Relaxed structures: amorphous SiO2/HfO2 with an oxide layer of 50% Ba and 50% Gd

Each slab has the added oxide between SiO2 below and HfO2 above. Learned potentials melted, quenched and relaxed it. DFT then relaxed only its middle, for up to 12 steps.

A slab (Ba4Gd4Hf24O106Si24), relaxed in r2SCAN:
162
Lattice="10.5 0 0 0 10.5 0 0 0 29" pbc="T T F"
O 7.549 8.555 5.011
O 10.416 8.448 5.148
O 9.002 6.321 5.192
O 5.518 10.246 5.355
O 6.22 2.295 5.543
Si 8.935 7.883 5.552
O 3.552 1.296 5.653
O 8.865 1.651 5.736
O 2.024 6.709 5.805
O 2.268 9.375 5.764
O 0.997 1.225 5.881
Si 5.123 1.172 6.033
O 8.237 4.099 6.002
O 0.493 4.634 5.951
Si 1.264 8.144 6.051
Si 6.49 9.203 6.09
Si 9.44 5.14 6.221
Si 2.34 0.419 6.287
Si 7.66 2.62 6.255
Si 10.136 1.412 6.706
Si 1.809 5.321 6.671
O 5.609 8.139 6.945
O 3.163 4.462 6.973
O 7.305 10.165 7.138
O 8.773 8.165 7.161
O 9.89 0.076 7.584
O 0.75 8.021 7.601
O 5.156 1.197 7.671
O 10.246 2.674 7.734
O 9.471 5.821 7.698
O 2.434 0.303 7.897
O 7.465 2.416 7.859
Si 8.641 9.618 7.863
O 1.423 5.681 8.224
O 5.323 3.706 8.371
Si 4.047 4.688 8.365
O 4.529 6.225 8.377
Si 0.167 6.698 8.397
Si 5.025 7.752 8.421
Si 6.013 2.256 8.568
O 3.753 8.69 8.838
Si 2.875 10.011 9.277
Si 0.007 2.509 9.352
O 8.377 9.368 9.425
O 6.165 7.885 9.547
O 1.619 2.557 9.662
O 10.319 7.189 9.827
O 3.409 4.401 9.877
O 10.027 1.111 10.037
O 9.948 3.953 9.972
O 6.151 1.976 10.099
O 1.467 9.771 10.051
O 3.765 0.278 10.436
Si 7.286 8.657 10.392
Si 2.463 3.403 10.733
Si 0.359 0 11.024
O 8.089 7.492 11.23
Si 9.711 7.558 11.245
O 6.673 9.721 11.388
Si 10.294 4.513 11.457
O 10.122 9.077 11.647
O 1.406 4.247 11.7
O 3.357 2.502 11.781
Ba 6.133 3.655 11.77
Si 3.897 0.884 11.94
O 10.145 6.108 11.998
O 0.811 0.892 12.242
O 8.065 1.348 12.359
O 9.341 3.676 12.399
O 5.425 1.145 12.52
Si 6.85 0.263 12.623
O 3.17 0.184 13.194
O 2.549 7.433 13.202
Si 8.666 2.514 13.363
O 7.42 3.239 14.047
Gd 1.128 5.954 14.009
O 7.016 10.047 14.019
Gd 1.601 1.886 14.139
O 9.807 2.081 14.407
Hf 2.454 8.91 14.482
O 2.014 4.112 14.832
O 9.936 5.272 15.349
Ba 5.882 6.897 15.266
O 0.94 7.736 15.31
O 1.47 0.09 15.37
O 4.075 8.804 15.434
Ba 5.263 0.713 15.637
Ba 9.301 10.12 15.606
O 2.971 2.022 16.089
Gd 8.802 3.463 16.239
O 4.394 4.809 16.459
O 8.238 7.917 16.461
O 7.623 1.422 16.619
Hf 2.691 4.017 16.714
O 7.123 4.681 16.671
Gd 10.18 6.692 16.897
O 0.204 2.076 17.206
Hf 1.82 0.842 17.367
O 1.807 5.707 17.626
O 5.917 6.824 17.737
O 0.714 9.634 17.692
O 5.982 9.802 17.862
Hf 5.795 4.846 18.032
O 5.536 2.657 18.177
O 9.59 4.6 18.167
Hf 7.269 8.206 18.201
Hf 7.254 1.13 18.501
O 2.266 2.721 18.477
O 3.445 0.489 18.7
O 8.498 9.941 18.733
O 8.907 7.213 19.019
O 8.673 2.296 19.124
Hf 0.094 2.776 19.138
O 3.511 7.825 19.218
O 3.884 4.571 19.273
Hf 2.499 6.18 19.423
Hf 4.669 9.421 19.423
Hf 10.344 9.478 19.406
Hf 4.11 2.384 19.453
O 7.02 4.729 19.741
O 0.669 0.846 19.812
Hf 8.89 5.451 19.799
O 0.907 7.782 19.928
O 5.751 0.881 19.977
O 0.762 4.553 20.001
O 6.213 8.197 19.977
O 4.771 2.662 21.538
O 10.023 2.665 21.528
O 4.772 6.159 21.537
O 10.024 6.157 21.528
O 4.776 9.658 21.536
O 10.027 9.657 21.528
O 2.051 2.653 21.73
O 7.298 2.658 21.733
O 2.051 6.153 21.732
O 7.3 6.156 21.733
O 2.053 9.654 21.727
O 7.301 9.656 21.729
Hf 0.941 0.903 22.012
Hf 6.188 0.906 22.021
Hf 0.937 4.404 22.015
Hf 6.186 4.407 22.023
Hf 0.94 7.902 22.012
Hf 6.189 7.907 22.021
Hf 3.522 2.652 23.122
Hf 8.776 2.657 23.115
Hf 3.523 6.152 23.122
Hf 8.777 6.155 23.116
Hf 3.523 9.652 23.119
Hf 8.777 9.655 23.113
O 2.376 0.901 23.543
O 4.819 0.906 23.493
O 7.631 0.905 23.543
O 10.071 0.908 23.482
O 2.376 4.401 23.545
O 4.816 4.407 23.496
O 7.629 4.406 23.546
O 10.069 4.409 23.489
O 2.376 7.904 23.543
O 4.819 7.905 23.493
O 7.63 7.908 23.544
O 10.071 7.905 23.484

A slab (Ba4Gd4Hf24O106Si24), relaxed in r2SCAN:
162
Lattice="10.5 0 0 0 10.5 0 0 0 29" pbc="T T F"
O 5.884 4.93 5.077
O 6.747 2.186 5.164
O 7.482 9.965 5.23
O 4.007 6.961 5.362
O 6.456 7.503 5.375
O 4.28 2.982 5.527
O 2.395 1.121 5.646
O 2.08 8.963 5.57
Si 5.82 3.424 5.733
O 1.711 3.65 5.73
O 1.597 6.34 5.699
Si 5.43 6.338 5.805
Si 7.099 0.85 6.03
Si 7.484 8.54 6.042
O 9.919 5.189 6.149
Si 2.645 7.499 6.051
O 8.898 7.745 6.088
Si 2.865 2.581 6.167
Si 1.023 4.974 6.341
Si 1.762 10.338 6.4
O 0.201 0.15 6.73
O 5.765 0.5 6.93
Si 9.241 6.435 6.979
O 8.332 1.097 7.05
O 6.34 3.605 7.274
O 5.428 6.012 7.42
O 7.07 8.876 7.59
O 7.943 5.783 7.67
O 2.886 7.628 7.656
O 3.097 2.569 7.766
O 2.472 10.2 7.844
Si 9.657 0.679 7.86
O 1.308 4.886 7.943
Si 6.574 5.019 8.057
O 10.321 6.966 8.1
Si 6.027 9.979 8.18
Si 3.154 8.936 8.578
O 10.076 2.051 8.655
O 4.735 9.194 8.708
Si 0.395 5.724 8.997
O 9.544 10.12 9.122
O 6.56 0.547 9.243
Si 2.973 2.53 9.386
O 9.831 4.573 9.385
O 6.459 4.767 9.631
Si 10.387 3.088 9.852
O 1.569 3.123 9.987
O 4.187 3.449 9.983
O 3.204 1.059 10.075
O 2.661 8.544 10.059
O 0.956 6.315 10.382
Si 5.611 3.818 10.64
Si 9.388 9.906 10.742
Si 6.651 0.848 10.818
O 6.577 2.518 11.004
O 9.745 8.341 11.105
O 7.878 10.349 11.197
O 9.753 2.894 11.274
O 5.314 0.342 11.519
Si 3.732 0.68 11.587
Si 0.254 7.143 11.631
Si 2.957 8.29 11.639
O 10.286 0.308 11.753
O 4.153 7.225 11.946
O 5.367 4.73 11.959
O 3.172 9.787 12.234
O 1.589 7.764 12.344
O 3.377 1.868 12.6
O 10.049 6.157 12.674
Si 5.136 6.175 12.815
Ba 1.841 3.956 12.905
Ba 8.349 4.086 12.898
Si 9.819 1.006 13.181
O 6.565 6.761 13.213
O 8.203 1.313 13.402
O 0.058 2.381 13.681
O 4.324 5.71 14.154
O 5.679 0.091 14.396
O 10.245 10.461 14.38
Ba 8.915 7.919 14.557
Gd 3.907 1.316 14.717
Hf 7.164 1.119 15.163
O 5.685 2.642 15.228
Ba 5.354 8.395 15.422
O 2.237 2.611 15.542
Gd 0.191 1.568 15.823
Gd 5.676 4.752 15.759
O 8.513 2.574 15.916
O 7.817 9.86 15.927
O 7.414 6.198 15.974
O 3.357 10.171 16.096
O 4.135 4.872 17.442
O 6.746 1.098 17.613
O 9.226 7.997 17.58
O 1.525 0.911 17.703
O 9.374 0.961 17.706
Gd 2.681 2.982 17.702
O 9.22 4.581 17.734
O 4.005 7.902 17.698
O 1.498 7.957 17.722
O 6.71 4.37 17.757
O 1.454 4.792 17.763
O 6.692 8.114 17.803
Hf 8.175 2.807 17.942
Hf 8.033 6.282 17.913
Hf 2.718 9.628 17.855
Hf 8.096 9.731 17.951
Hf 2.783 6.318 18.203
O 4.432 2.681 19.018
O 4.336 10.019 19.033
Hf 0.107 8.017 19.248
Hf 0.224 0.992 19.292
Hf 5.629 1.083 19.295
Hf 5.407 4.52 19.257
Hf 0.111 4.563 19.274
Hf 5.384 8.052 19.258
O 9.575 2.758 19.416
O 9.522 6.32 19.483
O 9.542 9.733 19.461
O 4.251 6.244 19.601
O 6.766 6.26 19.616
O 1.538 2.801 19.691
O 6.874 2.768 19.744
O 1.577 9.751 19.705
O 6.821 9.821 19.703
O 1.546 6.325 19.785
O 0.409 1.043 21.367
O 5.661 1.041 21.369
O 0.406 4.531 21.377
O 5.657 4.53 21.371
O 0.408 8.029 21.367
O 5.659 8.031 21.365
O 2.934 1.034 21.558
O 8.184 1.037 21.565
O 2.93 4.529 21.571
O 8.182 4.534 21.574
O 2.93 8.027 21.555
O 8.181 8.035 21.562
Hf 1.818 9.781 21.844
Hf 1.814 2.781 21.857
Hf 7.066 2.784 21.859
Hf 1.814 6.278 21.856
Hf 7.066 6.283 21.854
Hf 7.069 9.785 21.852
Hf 4.4 1.03 22.948
Hf 4.399 8.028 22.944
Hf 9.65 8.034 22.949
Hf 9.653 1.034 22.952
Hf 4.402 4.528 22.954
Hf 9.65 4.533 22.96
O 0.442 2.78 23.331
O 5.69 2.782 23.328
O 0.44 6.285 23.328
O 5.69 6.282 23.32
O 0.442 9.785 23.311
O 5.69 9.781 23.316
O 3.251 2.776 23.383
O 8.502 2.783 23.388
O 3.252 6.283 23.38
O 8.5 6.288 23.382
O 3.251 9.778 23.369
O 8.503 9.784 23.38

A slab (Ba4Gd4Hf24O106Si24), relaxed in r2SCAN:
162
Lattice="10.5 0 0 0 10.5 0 0 0 30" pbc="T T F"
O 0.84 8.941 5.417
O 9.098 7.178 5.659
O 5.346 7.885 5.736
O 3.725 9.862 5.68
O 8.989 4.465 5.921
O 6.382 10.398 5.871
O 1.665 0.791 5.984
O 8.192 1.866 6.076
O 2.261 3.598 6.148
O 4.191 5.452 6.112
O 6.791 5.821 6.137
Si 2.143 9.735 6.121
Si 9.937 8.491 6.196
Si 5.168 9.394 6.304
O 8.937 9.77 6.285
Si 8.383 5.905 6.406
Si 5.375 6.476 6.534
Si 7.77 0.373 6.585
Si 1.586 2.216 6.746
Si 9.028 3.075 6.773
Si 2.922 4.879 6.94
O 0.037 2.566 6.952
O 1.899 6.135 7.179
O 2.336 8.826 7.482
O 10.449 7.977 7.65
O 5.347 9.317 7.932
O 8.534 5.994 8.031
Si 1.474 7.513 7.959
O 2.355 1.893 8.132
O 5.153 6.781 8.132
O 7.542 0.557 8.18
O 8.458 3.424 8.271
O 3.437 4.273 8.371
O 9.561 9.735 8.857
Si 5.214 8.133 9.047
Si 8.52 4.809 9.141
Si 2.932 2.97 9.186
Si 8.62 0.439 9.38
O 6.905 8.118 9.442
O 1.272 7.729 9.585
O 9.673 1.576 9.828
Si 0.129 8.953 9.823
O 7.166 5.025 10.011
O 1.556 2.685 10.133
O 9.712 4.733 10.238
O 1.088 10.252 10.176
O 4.066 2.793 10.342
Si 0.672 1.351 10.489
O 4.574 8.345 10.51
Si 7.848 8.658 10.644
O 7.845 10.326 10.697
O 9.455 8.245 10.79
O 4.085 5.283 11.4
Si 3.996 3.724 11.711
Gd 6.334 5.747 11.846
Si 9.489 4.504 11.864
O 6.951 8.164 11.928
Si 5.315 8.724 12.042
O 0.623 1.225 12.082
O 9.17 2.936 12.296
O 0.522 4.748 12.396
O 5.352 10.254 12.399
O 8.378 5.436 12.521
O 2.741 3.295 12.639
O 5.399 3.479 12.604
Ba 2.276 7.026 12.792
O 4.75 7.663 13.074
Si 10.085 1.855 13.152
Gd 7.059 0.858 13.394
Si 1.465 3.918 13.45
O 9.189 0.733 13.799
O 0.599 2.7 14.137
Si 5.564 3.509 14.27
O 7.017 2.83 14.508
O 1.916 4.964 14.525
O 5.437 5.08 14.769
O 4.591 2.494 15.034
O 2.218 7.785 15.124
O 6.735 10.489 15.319
Ba 4.184 9.013 15.756
Si 5.006 5.36 16.393
Gd 1.464 6.167 16.409
Gd 6.308 1.819 16.517
Ba 7.883 8.353 16.545
Ba 2.506 2.629 16.569
O 3.469 5.078 16.695
O 5.437 6.848 16.953
O 5.822 4.103 17.135
O 10.066 7.314 17.091
O 4.584 0.735 17.322
O 0.583 4.132 17.313
O 1.714 6.542 18.684
O 6.451 2.023 18.847
O 9.17 2.008 18.797
O 3.952 8.956 18.849
O 6.432 9.115 18.83
O 9.082 9.333 18.771
O 1.216 1.889 18.898
Hf 10.411 3.673 19.033
Hf 10.388 7.546 19.001
O 1.129 9.302 18.967
Hf 5.463 3.966 19.148
O 6.721 5.736 19.115
Hf 5.076 0.211 19.158
O 9.716 5.58 19.27
Hf 5.17 7.299 19.315
Hf 10.313 0.358 19.372
O 3.885 2.751 19.383
O 4.163 5.447 19.485
Hf 7.772 2.083 20.443
Hf 2.406 5.893 20.399
Hf 2.515 9.095 20.409
Hf 7.736 9.166 20.436
O 3.585 0.358 20.506
Hf 2.432 2.047 20.473
Hf 8.093 5.629 20.516
O 8.895 7.516 20.547
O 1.408 3.963 20.644
O 8.921 3.737 20.655
O 8.903 0.388 20.805
O 3.676 7.454 20.77
O 6.356 0.38 20.875
O 6.383 3.788 20.917
O 1.114 7.464 20.948
O 6.348 7.556 20.931
O 1.1 0.411 20.977
O 2.285 2.169 22.569
O 7.534 2.18 22.561
O 2.287 5.675 22.567
O 7.537 5.666 22.56
O 2.284 9.171 22.568
O 7.532 9.168 22.56
O 5.008 2.173 22.755
O 10.26 2.173 22.755
O 5.011 5.672 22.753
O 10.263 5.674 22.76
O 5.006 9.173 22.756
O 10.258 9.173 22.755
Hf 6.123 0.423 23.044
Hf 6.131 3.922 23.046
Hf 6.126 7.423 23.043
Hf 0.877 0.422 23.051
Hf 0.88 3.922 23.051
Hf 0.879 7.424 23.053
Hf 8.792 2.172 24.144
Hf 3.547 5.671 24.149
Hf 8.792 5.67 24.147
Hf 8.79 9.171 24.144
Hf 3.545 2.171 24.151
Hf 3.542 9.171 24.152
O 2.251 0.421 24.523
O 7.5 0.424 24.509
O 2.256 3.924 24.521
O 7.503 3.924 24.522
O 2.254 7.424 24.524
O 7.502 7.419 24.512
O 4.694 0.422 24.576
O 9.94 0.422 24.573
O 4.698 3.921 24.573
O 9.945 3.92 24.575
O 4.696 7.421 24.572
O 9.942 7.423 24.576

A slab (Ba4Gd4Hf24O106Si24), relaxed in r2SCAN:
162
Lattice="10.5 0 0 0 10.5 0 0 0 30" pbc="T T F"
O 9.739 0.756 5.441
O 1.187 9.284 5.571
O 9.006 8.667 5.769
O 8.738 3.546 5.868
O 8.251 6.157 5.853
Si 10.173 9.781 6.027
O 2.245 6.961 6.228
O 3.973 8.956 6.17
O 6.047 0.08 6.286
Si 9.345 2.083 6.352
O 5.645 2.652 6.378
O 3.972 4.904 6.377
O 6.487 8.022 6.439
Si 2.411 8.58 6.443
Si 8.047 7.609 6.566
Si 8.325 4.835 6.79
Si 5.438 9.182 6.846
O 3.032 2.526 6.896
O 0.265 2.458 7.018
Si 4.377 3.445 7.009
Si 6.451 1.424 7.09
O 8.058 1.578 7.212
Si 2.793 5.747 7.156
O 1.712 4.614 7.628
O 6.914 4.845 7.637
O 10.213 9.863 7.649
Si 1.647 2.975 7.65
O 9.506 5.06 7.902
O 2.159 9.079 7.979
O 8.411 7.379 8.175
O 3.34 6.514 8.469
O 5.422 9.258 8.489
O 5.941 1.275 8.623
O 4.755 3.789 8.57
O 0.404 7.352 8.572
Si 0.667 8.96 8.592
Si 9.608 6.411 8.801
Si 6.05 4.673 9.018
O 1.731 2.239 9.08
Si 5.825 10.428 9.574
O 5.522 6.095 9.767
Si 3.907 6.431 9.925
O 0.444 9.511 10.043
O 6.944 3.993 10.19
O 9.405 6.174 10.347
O 7.305 10.159 10.328
Si 1.761 2.341 10.696
O 3.304 5.138 10.67
O 3.272 7.705 10.718
O 4.801 10.462 10.781
O 3.291 2.292 11.194
O 1.178 3.772 11.308
O 1.004 1.11 11.444
Si 0.418 10.107 11.497
O 7.9 1.934 11.613
Si 7.865 0.312 11.726
Si 7.083 3.359 11.711
Si 2.252 4.867 11.854
Ba 7.829 6.749 11.918
O 9.383 10.184 12.034
O 5.558 3.023 12.189
Si 2.502 7.803 12.173
O 1.379 9.039 12.335
O 1.769 6.324 12.437
Si 4.029 2.778 12.555
O 7.726 4.385 12.746
Gd 4.633 10.145 12.924
O 3.194 4.152 13.012
O 6.973 10.373 13.024
O 3.679 8.098 13.2
O 3.87 1.641 13.682
O 5.114 9.863 14.991
Ba 3.956 5.838 15.089
O 8.438 8.354 15.221
O 5.349 3.845 15.371
Gd 7.335 10.367 15.42
Ba 7.777 3.785 15.735
Gd 4.124 2.288 15.948
Ba 0.675 9.201 16.084
O 2.328 3.932 16.181
O 6.817 6.239 16.173
O 2.948 7.998 16.158
O 9.307 0.776 16.422
Si 7.58 7.65 16.39
O 6.101 1.229 16.662
O 10.187 4.809 16.71
Hf 4.284 9.27 16.677
O 2.902 0.339 16.751
O 6.384 8.687 16.823
Si 1.033 3.987 17.112
O 8.514 7.515 17.753
O 0.837 2.546 17.967
Hf 9.536 1.119 18.358
O 4.315 2.305 18.365
O 7.902 2.402 18.352
O 1.001 7.494 18.411
O 4.296 7.711 18.382
O 1.255 4.94 18.52
O 4.261 5.087 18.458
Gd 6.161 6.272 18.52
O 7.911 10.34 18.543
O 0.84 10.376 18.524
O 8.078 5.049 18.552
Hf 9.799 6.182 18.646
O 4.52 10.27 18.576
Hf 2.698 0.971 18.716
Hf 6.216 1.157 18.674
Hf 2.745 6.46 18.941
Hf 4.398 3.711 19.957
Hf 7.916 3.669 19.99
O 6.346 7.864 20.023
Hf 0.862 8.949 20.011
O 2.579 2.526 20.12
O 9.728 2.523 20.058
O 6.143 2.58 20.132
Hf 0.9 3.599 20.099
O 9.618 7.748 20.055
Hf 4.559 8.921 20.072
Hf 8.005 9.026 20.051
O 6.16 5.024 20.44
O 9.839 5.093 20.414
O 2.698 7.836 20.357
O 2.694 10.317 20.403
O 2.729 5.106 20.52
O 9.701 10.276 20.476
O 6.199 10.352 20.483
O 0.937 3.927 22.116
O 4.462 3.928 22.118
O 7.95 3.925 22.122
O 0.952 9.178 22.114
O 4.472 9.179 22.111
O 7.962 9.176 22.116
O 0.953 1.205 22.307
O 4.457 1.207 22.305
O 7.956 1.207 22.314
O 0.954 6.453 22.314
O 4.46 6.454 22.315
O 7.956 6.456 22.32
Hf 2.706 0.096 22.591
Hf 6.208 0.092 22.595
Hf 9.703 0.091 22.598
Hf 2.704 5.347 22.599
Hf 6.207 5.341 22.607
Hf 9.701 5.34 22.605
Hf 0.949 2.678 23.699
Hf 4.454 2.677 23.7
Hf 7.952 2.678 23.707
Hf 0.958 7.93 23.7
Hf 4.462 7.932 23.699
Hf 7.96 7.932 23.706
O 2.703 1.537 24.117
O 6.199 1.532 24.122
O 9.704 1.532 24.125
O 2.696 3.977 24.066
O 6.201 3.975 24.084
O 9.695 3.975 24.082
O 2.708 6.79 24.123
O 6.207 6.786 24.131
O 9.711 6.785 24.128
O 2.713 9.23 24.063
O 6.213 9.228 24.075
O 9.708 9.227 24.077

A slab (Ba4Gd4Hf24O106Si24), relaxed in r2SCAN:
162
Lattice="10.5 0 0 0 10.5 0 0 0 29" pbc="T T F"
O 0.157 7.94 5.121
O 8.508 2.124 5.153
O 2.84 7.321 5.203
O 8 7.351 5.164
O 0.565 1.267 5.308
O 2.162 9.77 5.317
O 5.884 2.443 5.393
O 5.411 6.386 5.368
O 3.276 1.653 5.524
O 7.429 4.682 5.521
O 9.048 9.944 5.519
Si 1.643 8.293 5.7
Si 9.534 1 5.786
Si 7.337 3.072 5.827
Si 6.974 6.236 5.84
Si 9.2 8.319 5.77
Si 1.981 0.748 5.933
Si 3.934 6.487 6.062
Si 4.66 1.943 6.342
O 3.195 5.057 6.287
O 4.979 0.571 7.158
O 1.437 8.235 7.297
O 9.583 1.3 7.39
O 7.467 2.858 7.435
O 4.41 3.12 7.432
O 7.012 6.582 7.441
O 9.196 7.953 7.373
O 4.149 7.168 7.504
O 1.915 0.639 7.578
Si 3.121 4.091 7.575
O 1.792 3.168 7.707
O 7.395 0.229 8.005
Si 8.22 1.629 8.193
Si 5.835 0.018 8.411
Si 8.152 7.243 8.401
Si 1.863 1.843 8.67
Si 1.348 7.803 8.839
O 3.278 4.934 8.933
O 0.89 6.247 8.908
O 5.216 9.09 8.863
Si 4.334 7.742 8.968
O 8.759 5.971 9.161
O 10.3 3.905 9.396
O 2.829 8.09 9.524
O 7.619 8.284 9.499
O 5.78 1.095 9.64
O 0.629 1.554 9.673
O 3.104 2.034 9.712
O 8.561 2.018 9.724
Si 10.198 5.479 9.704
O 0.304 8.563 9.791
O 4.862 6.607 10.061
Si 10.011 2.556 10.28
Si 3.883 5.275 10.381
O 4.586 3.886 10.939
Si 7.643 8.794 11.057
Si 6.038 0.929 11.241
Si 3.637 2.493 11.192
O 10.15 5.616 11.289
Si 0.081 9.096 11.321
O 9.04 9.615 11.289
O 2.77 5.746 11.437
O 6.412 9.843 11.39
O 4.518 1.261 11.817
O 1.293 10.033 11.755
O 10.096 2.859 11.86
O 7.405 7.571 12.035
O 7.019 1.847 12.085
Ba 7.507 4.82 12.077
O 2.495 2.859 12.253
O 0.207 7.898 12.445
Gd 1.155 4.636 12.459
Ba 3.147 8.181 12.46
Ba 0.964 1.016 13.659
O 5.578 6.226 13.769
Si 10.338 7.228 13.899
O 8.884 6.542 14.022
O 1.001 6.082 14.121
O 8.998 0.028 14.167
Gd 7.065 7.804 14.241
Gd 7.215 1.341 14.278
O 5.777 9.957 14.419
O 6.683 3.473 14.54
O 3.072 9.896 14.514
O 0.047 8.38 15.045
Si 4.415 10.388 15.117
Hf 5.636 4.982 15.259
Hf 9.385 9.84 15.973
O 7.874 8.517 16.136
O 4.553 0.929 16.292
O 3.987 5.209 16.28
O 8.01 1.012 16.413
O 6.693 6.198 16.355
O 0.422 0.664 16.459
Ba 0.89 6.5 16.879
Hf 7.789 7.254 17.798
O 2.751 7.928 17.844
O 9.652 8.447 17.804
O 6.044 3.021 17.907
O 9.686 2.983 17.933
Gd 4.551 6.644 17.877
O 5.999 8.361 17.913
Hf 7.87 1.871 18.145
O 2.594 2.338 18.123
Hf 0.643 1.479 18.211
Hf 4.557 1.544 18.262
O 9.115 5.783 18.375
O 9.26 0.61 18.928
O 6.408 0.663 18.897
O 1.132 5.007 19.03
O 6.537 5.934 18.976
O 4.048 10.347 19.139
O 1.149 10.337 19.207
O 4.096 5.036 19.324
Hf 9.774 4.296 19.453
Hf 2.583 8.921 19.495
Hf 2.561 3.803 19.586
Hf 5.983 4.21 19.58
Hf 5.907 9.332 19.568
Hf 9.82 9.264 19.564
O 7.864 3.195 19.924
O 7.864 8.388 19.852
O 4.419 2.635 20.046
O 0.785 2.698 20.076
O 0.836 7.975 20.102
O 4.379 7.988 20.091
O 2.6 3.991 21.686
O 6.098 3.998 21.683
O 9.599 3.992 21.681
O 2.601 9.24 21.685
O 6.099 9.247 21.681
O 9.596 9.243 21.682
O 2.598 1.462 21.878
O 6.098 1.47 21.876
O 9.599 1.465 21.878
O 2.598 6.712 21.879
O 6.098 6.72 21.882
O 9.599 6.715 21.872
Hf 0.85 2.579 22.167
Hf 4.348 2.583 22.167
Hf 7.849 2.584 22.164
Hf 0.849 7.829 22.164
Hf 4.347 7.832 22.169
Hf 7.849 7.834 22.165
Hf 2.598 5.243 23.271
Hf 6.098 5.246 23.27
Hf 9.598 5.245 23.265
Hf 2.598 10.493 23.269
Hf 6.098 10.497 23.266
Hf 9.597 10.494 23.267
O 0.848 3.949 23.638
O 4.349 3.951 23.642
O 7.849 3.951 23.638
O 0.847 9.199 23.636
O 4.35 9.201 23.642
O 7.849 9.201 23.64
O 0.848 1.141 23.696
O 4.348 1.142 23.693
O 7.847 1.144 23.691
O 0.846 6.392 23.693
O 4.346 6.392 23.697
O 7.851 6.394 23.692

A slab (Ba4Gd4Hf24O106Si24), relaxed in r2SCAN:
162
Lattice="10.5 0 0 0 10.5 0 0 0 30" pbc="T T F"
O 2.934 7.616 5.361
O 2.021 5.082 5.515
O 2.283 10.496 5.729
O 10.009 3.853 5.88
O 4.697 5.555 5.919
Si 3.159 6.142 6.045
O 1.854 2.555 6.135
O 7.084 4.106 6.136
Si 2.674 8.983 6.243
Si 1.091 3.98 6.313
O 6.705 0.15 6.494
Si 2.622 1.268 6.713
O 4.266 1.364 6.701
Si 8.585 3.684 6.726
O 9.384 10.019 6.69
Si 6.032 5.204 6.809
O 4.204 9.258 6.82
Si 5.177 0.056 7.1
O 8.49 2.088 7.07
O 6.965 6.523 7.063
O 1.292 8.655 7.074
Si 8.154 0.487 7.221
O 9.471 7.399 7.293
Si 10.236 8.835 7.486
O 2.877 6.383 7.632
O 1.141 4.42 7.879
O 8.774 4.814 7.907
Si 8.352 6.4 7.925
O 2.164 1.002 8.273
O 5.543 4.683 8.283
Si 2.068 5.465 8.695
O 5.476 10.496 8.663
O 8.065 0.122 8.799
O 10.206 9.215 9.066
O 3.138 4.49 9.423
O 8.196 6.955 9.51
Si 4.732 4.493 9.662
O 1.188 6.322 9.715
Si 6.715 10.43 9.662
Si 2.264 0.743 9.958
O 3.303 10.085 10.308
O 5.197 3.133 10.373
O 7.808 3.58 10.387
O 6.663 8.969 10.379
O 0.748 0.381 10.559
Si 0.099 9.423 10.563
O 4.933 5.74 10.711
O 6.62 1.041 10.806
Si 7.937 8.01 10.759
Si 6.643 2.678 10.994
O 2.562 1.944 11.077
O 9.128 9.098 11.229
Si 1.105 6.73 11.291
O 1.103 8.381 11.319
Gd 8.497 4.851 12.032
O 2.501 6.226 11.971
O 10.302 6.23 12.027
Si 4.116 6.098 12.067
O 7.666 7.22 12.127
Gd 4.343 9.691 12.195
O 6.781 2.85 12.598
O 4.666 7.504 12.616
Si 2.805 1.7 12.684
O 4.392 1.433 12.944
O 2.245 0.175 13.228
O 4.383 4.972 13.22
O 9.812 3.7 13.306
O 6.281 9.865 13.296
O 1.942 2.785 13.518
O 7.033 5.338 13.729
O 8.514 0.656 13.828
Hf 6.429 1.307 13.895
Ba 9.623 8.8 13.865
Gd 6.443 7.725 13.98
Si 0.578 3.353 14.223
Si 5.612 4.83 14.306
O 3.96 9.258 14.688
Si 2.434 9.863 14.699
O 1.374 8.656 14.761
O 5.618 3.387 14.96
Si 9.017 1.237 15.246
O 10.439 2.144 15.237
O 0.889 4.567 15.223
O 5.283 6.042 15.407
Ba 2.615 6.366 15.421
O 5.447 0.936 15.593
O 7.743 2.164 15.638
Ba 8.816 4.793 15.833
O 7.686 7.174 15.849
O 2.446 0.322 16.01
O 9.495 0.07 16.256
Hf 4.548 9.983 16.71
Hf 5.845 2.657 16.861
O 6.268 9.01 16.992
Hf 6.032 7.047 17.136
O 4.07 7.835 17.069
Gd 0.763 1.177 17.333
O 4.294 3.854 17.303
O 7.305 3.729 17.793
O 5.13 1.105 17.981
Ba 8.901 8.537 18.205
O 3.266 9.895 18.472
O 2.154 6.167 18.672
O 7.186 6.59 18.718
O 2.169 2.503 18.754
O 9.972 2.721 18.795
O 9.853 5.678 18.777
O 0.331 10.209 18.793
Hf 3.534 4.498 19.004
Hf 3.446 7.885 19.041
O 4.727 6.158 19.054
Hf 8.663 4.158 19.249
Hf 3.681 1.217 19.361
O 4.659 3.039 19.906
O 5.132 8.555 19.94
Hf 0.77 6.094 20.269
O 0.063 7.925 20.261
Hf 0.742 2.663 20.433
Hf 6.195 6.856 20.492
O 2.174 4.341 20.608
O 1.985 0.926 20.742
Hf 0.452 9.853 20.733
O 2.702 7.585 20.845
O 7.459 3.856 20.852
O 7.427 8.424 20.937
O 4.514 0.641 21.012
O 10.036 4.336 20.962
O 9.865 1.035 21.088
Hf 5.739 3.033 21.661
O 4.851 4.973 21.739
Hf 5.807 9.677 21.702
O 6.787 1.251 21.893
O 7.3 6.144 22.094
O 5.256 7.65 22.321
O 1.729 9.458 22.32
O 1.364 2.814 22.445
O 9.739 9.433 22.443
O 1.583 6.074 22.459
Hf 2.94 0.822 22.582
Hf 8.546 0.679 22.734
O 3.988 2.64 22.734
Hf 8.579 4.502 22.699
O 9.625 6.292 22.697
Hf 2.883 4.434 22.759
Hf 3.171 7.858 22.768
O 9.234 2.597 22.938
O 4.167 9.782 23.006
Hf 8.242 7.801 23.105
O 7.239 9.595 23.102
O 6.67 4.014 23.479
Hf 5.796 5.878 23.558
O 3.801 6.025 23.82
Hf 0.547 9.531 24.032
Hf 0.371 2.646 24.139
O 1.759 0.863 24.244
Hf 0.486 6.184 24.158
O 9.755 0.681 24.426
O 1.84 7.91 24.398
O 1.752 4.289 24.468
O 9.775 4.472 24.479
O 7.072 7.005 24.509
O 9.813 7.942 24.583
